Relaxed surfaces of BeSiS3 (C2221)

Miller indices refer to the conventional cell with roughly a = 5.0 Å, b = 14.1 Å, c = 5.0 Å. A slab's termination, or an adsorbate's site, needn't be the most stable one. Unless it was free, the lattice is the bulk crystal's, which may come from another functional.

A (110) slab (6 Be, 18 S and 6 Si atoms), relaxed in r2SCAN:
30
Lattice="4.9752 0 0 0 7.555 0 0 0 27.4497" pbc="T T F"
S 0.028 5.672 6.874
S 2.472 0.459 7.626
Be 3.978 4.476 8.14
Si 1.182 6.472 8.401
S 4.937 2.689 8.468
Si 3.699 1.112 9.254
S 2.388 4.915 9.324
Be 1.241 3.304 10.099
S 0.009 7.176 10.068
S 2.516 1.807 10.89
S 0.021 3.988 11.704
Be 3.72 2.474 12.518
S 2.477 6.235 12.526
S 4.925 0.923 13.338
Si 1.231 4.689 13.319
S 2.437 3.117 14.112
Si 3.719 6.906 14.131
Be 1.233 1.566 14.931
S 4.965 5.36 14.924
S 2.509 0.051 15.746
S 0.029 2.233 16.56
Be 3.729 0.736 17.351
S 2.497 4.419 17.382
S 4.876 6.679 18.125
Si 1.212 2.928 18.195
S 2.45 1.351 18.981
Si 3.669 5.123 19.049
Be 1.491 7.118 19.31
S 4.96 3.581 19.824
S 2.516 5.923 20.576
